Relaxed surfaces of Zr5CuSb3 (P63/mcm)

Miller indices refer to the conventional cell with roughly a = 8.6 Å, c = 5.8 Å. A slab's termination, or an adsorbate's site, needn't be the most stable one. Unless it was free, the lattice is the bulk crystal's, which may come from another functional.

A (10-10) slab (2 Cu, 6 Sb and 10 Zr atoms), relaxed in RPBE:
18
Lattice="5.8815 0 0 0 8.6865 0 0 0 20.793" pbc="T T F"
Sb 1.47 2.575 7.387
Sb 4.411 6.112 7.387
Zr 0 0 8.016
Zr 2.941 0 8.016
Zr 4.411 3.233 8.395
Zr 1.47 5.454 8.395
Sb 4.411 1.065 10.396
Zr 1.47 2.032 10.396
Cu 0 4.343 10.396
Cu 2.941 4.343 10.396
Zr 4.411 6.655 10.396
Sb 1.47 7.622 10.396
Zr 4.411 3.233 12.398
Zr 1.47 5.454 12.398
Zr 0 0 12.777
Zr 2.941 0 12.777
Sb 1.47 2.575 13.406
Sb 4.411 6.112 13.406

A (10-10) slab with CO added as an adsorbate (1 C, 2 Cu, 1 O, 6 Sb and 10 Zr atoms), relaxed in RPBE with the first 12 atoms held:
20
Lattice="5.8815 0 0 0 8.6865 0 0 0 20.793" pbc="T T F"
Sb 1.47 2.575 6.137
Sb 4.411 6.112 6.137
Zr 0 0 6.766
Zr 2.941 0 6.766
Zr 4.411 3.233 7.145
Zr 1.47 5.454 7.145
Sb 4.411 1.065 9.146
Zr 1.47 2.032 9.146
Cu 0 4.343 9.146
Cu 2.941 4.343 9.146
Zr 4.411 6.655 9.146
Sb 1.47 7.622 9.146
Zr 4.411 3.226 11.161
Zr 1.47 5.516 11.244
Zr 0.039 8.644 11.623
Zr 2.902 8.644 11.623
Sb 1.47 2.616 12.108
Sb 4.411 6.062 12.131
C 1.47 7.011 12.692
O 1.47 8.097 13.392
